Relaxed crystal structures

RbAgIn (P21/m), relaxed in r2SCAN:
{"group": "P2_1/m", "cell": {"a": 5.266, "b": 4.871, "c": 8.166, "beta": 93.95}, "sites": [["Rb", "2e", 0.2378, 0.25, 0.343], ["Ag", "2e", 0.8383, 0.25, 0.994], ["In", "2e", 0.3254, 0.25, 0.8673]]}

RbAg2In3 (Cmcm), relaxed in r2SCAN:
{"group": "Cmcm", "cell": {"a": 11.971, "b": 9.372, "c": 5.748}, "sites": [["Rb", "4c", 0, 0.1483, 0.25], ["Ag", "8e", 0.2895, 0, 0], ["In", "4c", 0, 0.5708, 0.25], ["In", "8g", 0.1937, 0.771, 0.25]]}

ScAgIn2 (P4/mmm), relaxed in r2SCAN:
{"group": "P4/mmm", "cell": {"a": 4.415, "c": 4.309}, "sites": [["Sc", "1a", 0, 0, 0], ["Ag", "1c", 0.5, 0.5, 0], ["In", "2e", 0, 0.5, 0.5]]}

ScAgIn2 (P4/mmm), relaxed in PBEsol:
{"group": "P4/mmm", "cell": {"a": 4.374, "c": 4.257}, "sites": [["Sc", "1a", 0, 0, 0], ["Ag", "1c", 0.5, 0.5, 0], ["In", "2e", 0, 0.5, 0.5]]}

BaAgIn3 (I4mm), relaxed in r2SCAN:
{"group": "I4mm", "cell": {"a": 4.81, "c": 12.221}, "sites": [["Ba", "2a", 0, 0, 0], ["Ag", "2a", 0, 0, 0.3822], ["In", "2a", 0, 0, 0.6091], ["In", "4b", 0, 0.5, 0.257]]}

KAgIn (Cmcm), relaxed in r2SCAN:
{"group": "Cmcm", "cell": {"a": 4.812, "b": 12.497, "c": 5.956}, "sites": [["K", "4c", 0, 0.2794, 0.25], ["Ag", "4c", 0, 0.5394, 0.25], ["In", "4a", 0, 0, 0]]}

KAgIn (P21/m), relaxed in r2SCAN:
{"group": "P2_1/m", "cell": {"a": 5.211, "b": 4.837, "c": 7.725, "beta": 93.31}, "sites": [["K", "2e", 0.2399, 0.25, 0.344], ["Ag", "2e", 0.8359, 0.25, 0.9935], ["In", "2e", 0.3248, 0.25, 0.8545]]}

Ag3In3Al (R-3), relaxed in r2SCAN:
{"group": "R-3", "cell": {"a": 7.908, "c": 16.879}, "sites": [["Al", "6c", 0, 0, 0.1649], ["Ag", "18f", -0.0021, 0.335, 0.5451], ["In", "18f", -0.0108, 0.3404, 0.7128]]}

Ag3ZnIn3 (R-3), relaxed in r2SCAN:
{"group": "R-3", "cell": {"a": 7.845, "c": 16.901}, "sites": [["Zn", "6c", 0, 0, 0.1638], ["Ag", "18f", -0.0024, 0.332, 0.5445], ["In", "18f", -0.0076, 0.3382, 0.7125]]}
